Relaxed point defects in AgLi3Na4Te8Ba8F8 (P-42m)

Each is one defect in a periodic cell, named by the atoms that it adds and removes. Nearby atoms may have rearranged, and its site needn't be the most stable one. Unless it was free, the lattice is the bulk crystal's, which may come from another functional.

K in place of one Ba atom (Ag4Ba31F32KLi12Na16Te32, charge -1), relaxed in r2SCAN+rVV10:
128
Lattice="12.9417 0 0 0 12.9417 0 0 0 19.6183" pbc="T T T"
Li 9.703 0.007 0.006
Li 6.466 3.217 -0.002
Li 9.708 3.22 0.012
Ag 6.469 6.466 0.001
Li 9.711 6.467 0.007
Li 0.008 9.7 0.005
Li 3.221 9.705 0.013
Li 6.468 9.708 0.007
Li 9.707 9.704 0.018
Te 4.823 11.295 1.65
Te 1.648 1.644 1.657
Te 8.115 1.647 1.674
Te 4.821 4.821 1.652
Te 11.296 4.822 1.651
Te 1.645 8.109 1.669
Te 8.113 8.111 1.656
Te 11.291 11.289 1.658
Ba 4.871 1.602 3.295
Ba 11.33 1.602 3.299
Ba 1.604 4.87 3.296
Ba 8.075 4.861 3.316
Ba 4.864 8.073 3.317
Ba 11.338 8.072 3.321
Ba 1.604 11.331 3.301
Ba 8.074 11.337 3.32
F -0.001 -0.001 4.675
F 3.236 -0.001 4.67
F 6.467 0 4.703
F 9.707 -0.001 4.706
F 0 3.234 4.667
F 3.235 3.234 4.655
F 6.468 3.233 4.702
F 9.708 3.234 4.692
F 0.001 6.465 4.703
F 3.235 6.467 4.703
F 6.47 6.468 4.701
F 9.706 6.466 4.704
F 0.001 9.706 4.705
F 3.235 9.706 4.692
F 6.469 9.705 4.704
F 9.705 9.704 4.694
Ba 1.623 1.622 6.051
Ba 8.092 1.621 6.069
Ba 4.842 4.841 6.067
Ba 11.326 4.84 6.068
Ba 1.622 8.09 6.07
Ba 8.092 8.091 6.07
Ba 4.841 11.324 6.068
Ba 11.324 11.322 6.067
Te 4.861 1.61 7.792
Te 11.323 1.613 7.794
Te 1.615 4.856 7.792
Te 8.085 4.851 7.797
Te 4.853 8.082 7.794
Te 11.328 8.085 7.796
Te 1.617 11.323 7.794
Te 8.086 11.33 7.797
Na 6.473 0.002 9.816
Na 9.705 0.002 9.812
Na -0.001 3.235 9.806
Na 3.238 3.235 9.807
Na 6.472 3.232 9.811
Na 9.705 3.232 9.812
Na 0.003 6.472 9.813
Na 3.233 6.471 9.812
Na 6.474 6.473 9.8
Na 9.705 6.471 9.797
Na 0.002 9.704 9.813
Na 3.233 9.704 9.814
Na 6.472 9.704 9.798
Na 9.705 9.703 9.798
Na 3.237 12.94 9.806
Na 12.94 12.939 9.809
Te 1.615 1.615 11.792
Te 8.089 1.62 11.818
Te 4.869 4.866 11.79
Te 11.313 4.861 11.787
Te 1.617 8.088 11.82
Te 8.093 8.09 11.807
Te 4.864 11.316 11.791
Te 11.308 11.311 11.791
Ba 4.83 1.618 13.58
Ba 11.343 1.622 13.582
Ba 1.624 4.828 13.583
Ba 8.097 4.845 13.55
Ba 4.848 8.092 13.55
Ba 11.317 8.095 13.553
Ba 1.621 11.34 13.587
Ba 8.094 11.314 13.553
F 6.488 3.238 14.93
F 9.69 3.236 14.944
F 3.316 3.311 14.861
F 12.867 3.311 14.854
F 3.241 6.488 14.931
F 6.471 6.468 14.924
F 9.707 6.467 14.932
F 12.934 6.484 14.927
F 3.239 9.688 14.945
F 6.468 9.705 14.933
F 9.707 9.706 14.946
F 12.938 9.688 14.933
F 3.307 12.871 14.857
F 6.486 12.932 14.928
F 9.692 12.934 14.934
F 12.875 12.875 14.856
K 1.61 1.6 16.22
Ba 8.073 1.602 16.318
Ba 11.354 4.845 16.312
Ba 4.849 4.851 16.306
Ba 1.602 8.071 16.317
Ba 8.075 8.072 16.301
Ba 4.844 11.355 16.311
Ba 11.362 11.354 16.314
Te 4.822 1.648 17.983
Te 11.271 1.642 17.993
Te 1.653 4.819 17.981
Te 8.128 4.819 18.003
Te 4.821 8.124 18.003
Te 11.282 8.126 17.998
Te 1.645 11.272 17.999
Te 8.127 11.278 18.001
Ag 0.001 0.001 19.597
Li 3.208 0.012 19.579
Ag 6.475 0.012 19.611
Li 0.015 3.205 19.577
Li 3.221 3.218 19.594
Ag 0.015 6.471 19.607
Li 3.219 6.462 19.616
